Relaxed surfaces of ErNi2B2 (C2/c)

Miller indices refer to the conventional cell with roughly a = 8.3 Å, b = 5.2 Å, c = 6.8 Å, beta = 126.9°. A slab's termination, or an adsorbate's site, needn't be the most stable one. Unless it was free, the lattice is the bulk crystal's, which may come from another functional.

A (11-1) slab (12 B, 6 Er and 12 Ni atoms), relaxed in r2SCAN:
30
Lattice="4.9031 0 0 -1.3049 5.8892 0 0 0 26.4251" pbc="T T F"
Er 2.381 2.135 7.792
Ni 1.078 4.555 8.041
B -0.079 3.058 8.425
Ni 3.671 4.664 8.976
B 2.073 5.863 9.049
Ni 0.008 1.218 9.091
B 1.631 0.098 9.218
B 3.844 2.816 9.871
Ni 2.722 1.226 10.502
Er 1.309 3.799 10.678
Er 0.195 0.395 11.68
Ni 3.666 2.986 11.89
B 2.537 1.429 12.479
B -0.151 4.123 13.112
Ni 1.377 5.435 13.12
Ni 1.496 2.994 13.306
B 3.024 4.306 13.313
B 1.641 1.111 13.946
Ni -0.793 5.443 14.535
Er 3.983 2.144 14.745
Er 1.564 4.63 15.748
Ni 1.456 1.314 15.923
B -0.971 5.613 16.554
B 2.547 2.441 17.207
Ni 4.17 1.322 17.334
B 0.8 2.566 17.376
Ni -0.798 3.765 17.449
B 2.952 5.371 18
Ni 1.795 3.874 18.384
Er 1.797 0.405 18.633

A (021) slab (20 B, 10 Er and 20 Ni atoms), relaxed in r2SCAN:
50
Lattice="6.0321 0 0 -0.107 8.3228 0 0 0 26.3841" pbc="T T F"
B 0.084 1.399 8.103
B 2.892 7.544 8.193
Ni 4.758 0.159 8.541
Er 4.358 3.176 8.516
Er 1.453 5.274 8.546
Ni 4.135 6.087 8.466
Ni 1.038 8.174 8.564
B 2.895 0.807 8.821
Ni 1.577 2.32 8.795
B 5.707 6.974 9.349
B 5.191 5.428 9.961
B 1.931 3.428 10.383
Ni 3.208 1.869 10.554
Ni 3.683 4.419 10.821
Er 0.313 1.01 10.884
Ni 0.046 3.887 10.871
Er 3.294 7.29 10.884
Ni 0.475 6.435 11.143
B 1.791 4.936 11.247
B 4.587 2.837 11.708
B 4.03 1.297 12.304
B 0.748 7.521 12.786
Ni 2.044 5.983 12.953
Er 2.265 3.113 13.138
Ni 2.594 0.197 13.206
Er 5.235 5.153 13.246
Ni 4.907 8.069 13.178
Ni 5.456 2.282 13.431
B 0.721 0.745 13.598
B 3.471 6.968 14.08
B 2.913 5.429 14.676
B 5.71 3.33 15.137
Ni 0.994 1.83 15.241
Er 4.207 0.975 15.5
Ni 1.423 4.378 15.513
Er 1.155 7.256 15.5
Ni 3.818 3.846 15.563
Ni 4.293 6.397 15.83
B 5.57 4.838 16.001
B 2.31 2.838 16.423
B 1.794 1.291 17.035
Ni 5.923 5.945 17.589
B 4.605 7.459 17.563
Ni 0.43 0.091 17.821
Er 0.016 2.991 17.838
Ni 2.743 8.107 17.843
Ni 3.366 2.179 17.918
Er 3.143 5.089 17.868
B 4.608 0.722 18.191
B 1.385 6.867 18.281

A (110) slab (12 B, 6 Er and 12 Ni atoms), relaxed in r2SCAN:
30
Lattice="4.9031 0 0 1.4364 5.8585 0 0 0 26.5767" pbc="T T F"
Er 1.389 3.832 7.821
B 4.079 2.59 8.05
Ni 4.869 0.898 8.395
B 1.632 0.135 9.071
Ni 3.689 4.077 9.145
Ni 2.688 1.813 9.201
B 4.789 5.744 9.161
Ni 1.523 5.05 10.122
B 2.502 3.299 10.585
Er 5.06 2.09 10.786
Er 4.009 5.393 11.722
B 1.651 4.111 11.886
Ni 2.68 2.44 12.401
Ni 1.477 5.673 13.134
B 1.155 1.463 13.257
B 4.327 1.781 13.32
Ni 5.442 3.43 13.443
Ni 2.803 0.804 14.175
B 5.268 4.991 14.691
Er 2.91 3.71 14.855
Er 0.422 1.154 15.79
B 4.417 5.804 15.992
Ni 5.396 4.052 16.455
Ni 2.795 1.431 17.376
B 2.13 3.358 17.416
Ni 3.23 5.026 17.432
B 3.85 3.109 17.506
Ni 0.614 2.346 18.182
B 1.403 0.654 18.527
Er 5.53 5.27 18.756

A (010) slab (20 B, 10 Er and 20 Ni atoms), relaxed in r2SCAN:
50
Lattice="6.9015 0 0 1.7888 6.5682 0 0 0 27.2566" pbc="T T F"
Er 3.898 1.642 7.893
Ni 1.872 3.831 7.972
Ni 7.713 6.021 7.972
B 6.876 4.17 8.148
B 2.709 5.682 8.148
B 3.562 4.311 8.739
B 6.023 5.541 8.739
Er 0.447 1.642 9.061
Ni 5.342 3.742 9.288
Ni 4.243 6.111 9.288
Ni 4.5 0.47 10.172
Ni 3.296 2.814 10.172
Er 1.342 4.926 10.425
B 2.55 0.966 10.639
B 5.246 2.318 10.639
B 5.996 0.961 11.432
B 1.8 2.323 11.432
Er 4.792 4.926 11.731
Ni 1.013 0.492 11.844
Ni 6.783 2.792 11.844
Ni 1.904 3.759 12.831
Ni 7.681 6.093 12.831
Er 3.898 1.642 12.914
B 6.887 4.239 13.226
B 2.697 5.613 13.226
B 3.436 4.239 14.031
B 6.148 5.613 14.031
Er 0.447 1.642 14.342
Ni 5.354 3.759 14.426
Ni 4.23 6.093 14.426
Ni 4.463 0.492 15.413
Ni 3.332 2.792 15.413
Er 1.342 4.926 15.526
B 2.545 0.961 15.824
B 5.251 2.323 15.824
B 6.001 0.966 16.618
B 1.795 2.318 16.618
Er 4.792 4.926 16.832
Ni 1.049 0.47 17.084
Ni 6.747 2.814 17.084
Ni 1.891 3.742 17.969
Ni 7.694 6.111 17.969
Er 3.898 1.642 18.196
B 7.012 4.311 18.518
B 2.572 5.541 18.518
B 3.425 4.17 19.109
B 6.16 5.682 19.109
Ni 5.323 3.831 19.284
Ni 4.262 6.021 19.284
Er 0.447 1.642 19.364
